Relaxed crystal structures

YFe2O4 (R-3m), relaxed in r2SCAN:
{"group": "R-3m", "cell": {"a": 3.483, "c": 24.696}, "sites": [["Y", "3a", 0, 0, 0], ["Fe", "6c", 0, 0, 0.2119], ["O", "6c", 0, 0, 0.2909], ["O", "6c", 0, 0, 0.1272]]}

Y2Mn2O5N (Pmn21), relaxed in r2SCAN:
{"group": "Pmn2_1", "cell": {"a": 7.422, "b": 5.539, "c": 5.271}, "sites": [["Y", "2a", 0, 0.8107, 0.982], ["Y", "2a", 0, 0.3198, 0.5043], ["Mn", "4b", 0.2588, 0.7511, 0.4908], ["N", "2a", 0, 0.226, 0.0751], ["O", "2a", 0, 0.7208, 0.3969], ["O", "4b", 0.2035, 0.0543, 0.6801], ["O", "4b", 0.2031, 0.5535, 0.7915]]}

CaYMn2O6 (Pmn21), relaxed in r2SCAN:
{"group": "Pmn2_1", "cell": {"a": 7.472, "b": 5.438, "c": 5.272}, "sites": [["Ca", "2a", 0, 0.7998, 0.987], ["Y", "2a", 0, 0.3106, 0.5121], ["Mn", "4b", 0.2501, 0.7539, 0.498], ["O", "2a", 0, 0.2286, 0.091], ["O", "2a", 0, 0.7247, 0.4188], ["O", "4b", 0.2032, 0.0492, 0.6975], ["O", "4b", 0.2072, 0.539, 0.7875]]}

YNiMn2O6 (Pc), relaxed in r2SCAN:
{"group": "Pc", "cell": {"a": 5.113, "b": 5.358, "c": 9.034, "beta": 124.38}, "sites": [["Y", "2a", 0, 0.1851, 0], ["Ni", "2a", 0.4638, 0.317, 0.4504], ["Mn", "2a", 0.266, 0.2577, 0.7494], ["Mn", "2a", 0.7692, 0.2517, 0.2524], ["O", "2a", 0.0531, 0.4317, 0.2168], ["O", "2a", 0.1429, 0.2167, 0.5029], ["O", "2a", 0.4299, 0.3056, 0.0085], ["O", "2a", 0.5139, 0.0465, 0.3081], ["O", "2a", 0.6323, 0.4698, 0.8234], ["O", "2a", 0.9004, 0.0673, 0.6946]]}

YCuMn2O6 (Pmn21), relaxed in r2SCAN:
{"group": "Pmn2_1", "cell": {"a": 7.47, "b": 5.303, "c": 5.094}, "sites": [["Y", "2a", 0, 0.1888, 0], ["Cu", "2a", 0, 0.6937, 0.4778], ["Mn", "4b", 0.2506, 0.2574, 0.4819], ["O", "2a", 0, 0.2977, 0.5774], ["O", "2a", 0, 0.7751, 0.8559], ["O", "4b", 0.1934, 0.9476, 0.2886], ["O", "4b", 0.1914, 0.4584, 0.186]]}

YFe2O4 (P2/c), relaxed in r2SCAN:
{"group": "P2/c", "cell": {"a": 5.369, "b": 6.561, "c": 5.252, "beta": 100.55}, "sites": [["Y", "2f", 0.5, 0.1643, 0.25], ["Fe", "2e", 0, 0.4714, 0.25], ["Fe", "2e", 0, 0.8709, 0.25], ["O", "4g", 0.8001, 0.3609, 0.4832], ["O", "4g", 0.7563, 0.9161, 0.4778]]}

YNiMn2O6 (Pc), relaxed in r2SCAN:
{"group": "Pc", "cell": {"a": 7.711, "b": 5.043, "c": 5.247, "beta": 94.07}, "sites": [["Y", "2a", 0, 0.2287, 0], ["Ni", "2a", 0.4766, 0.2517, 0.9124], ["Mn", "2a", 0.2743, 0.2497, 0.4669], ["Mn", "2a", 0.7292, 0.2482, 0.4144], ["O", "2a", 0.0336, 0.3479, 0.4188], ["O", "2a", 0.2098, 0.0544, 0.7603], ["O", "2a", 0.3402, 0.443, 0.176], ["O", "2a", 0.4993, 0.12, 0.537], ["O", "2a", 0.7021, 0.4165, 0.0757], ["O", "2a", 0.8184, 0.0429, 0.7104]]}

YNiMn2O6 (Pc), relaxed in r2SCAN+U:
{"group": "Pc", "cell": {"a": 7.796, "b": 5.05, "c": 5.255, "beta": 94.21}, "sites": [["Y", "2a", 0, 0.2284, 0], ["Ni", "2a", 0.4803, 0.2542, 0.9143], ["Mn", "2a", 0.2754, 0.2486, 0.4681], ["Mn", "2a", 0.7301, 0.2469, 0.4127], ["O", "2a", 0.0392, 0.3506, 0.418], ["O", "2a", 0.2078, 0.0516, 0.7588], ["O", "2a", 0.3442, 0.4461, 0.1817], ["O", "2a", 0.4977, 0.1187, 0.5412], ["O", "2a", 0.7064, 0.4157, 0.0746], ["O", "2a", 0.8207, 0.0431, 0.7101]]}

PbYMn2O6 (Pmc21), relaxed in r2SCAN:
{"group": "Pmc2_1", "cell": {"a": 7.78, "b": 5.356, "c": 5.405}, "sites": [["Pb", "2a", 0, 0.7444, 0.03], ["Y", "2b", 0.5, 0.7568, 0.9747], ["Mn", "4c", 0.2547, 0.2525, 0.0224], ["O", "2a", 0, 0.789, 0.5275], ["O", "2b", 0.5, 0.6738, 0.5435], ["O", "4c", 0.2423, 0.4539, 0.3208], ["O", "4c", 0.306, 0.0329, 0.7427]]}

YBiMn2O6 (Pmc21), relaxed in r2SCAN:
{"group": "Pmc2_1", "cell": {"a": 7.464, "b": 5.339, "c": 5.872}, "sites": [["Bi", "2a", 0, 0.7407, 0.075], ["Y", "2b", 0.5, 0.7687, 0.9267], ["Mn", "4c", 0.2548, 0.2534, 0.0092], ["O", "2a", 0, 0.8444, 0.4862], ["O", "2b", 0.5, 0.6374, 0.5459], ["O", "4c", 0.2109, 0.4472, 0.3381], ["O", "4c", 0.308, 0.0392, 0.6856]]}

SrYMn2O6 (Pmc21), relaxed in r2SCAN:
{"group": "Pmc2_1", "cell": {"a": 7.65, "b": 5.348, "c": 5.42}, "sites": [["Sr", "2a", 0, 0.7432, 0.03], ["Y", "2b", 0.5, 0.7561, 0.9519], ["Mn", "4c", 0.2524, 0.2535, 0.0022], ["O", "2a", 0, 0.7949, 0.5003], ["O", "2b", 0.5, 0.6727, 0.5242], ["O", "4c", 0.2362, 0.4582, 0.2956], ["O", "4c", 0.3015, 0.0346, 0.7186]]}
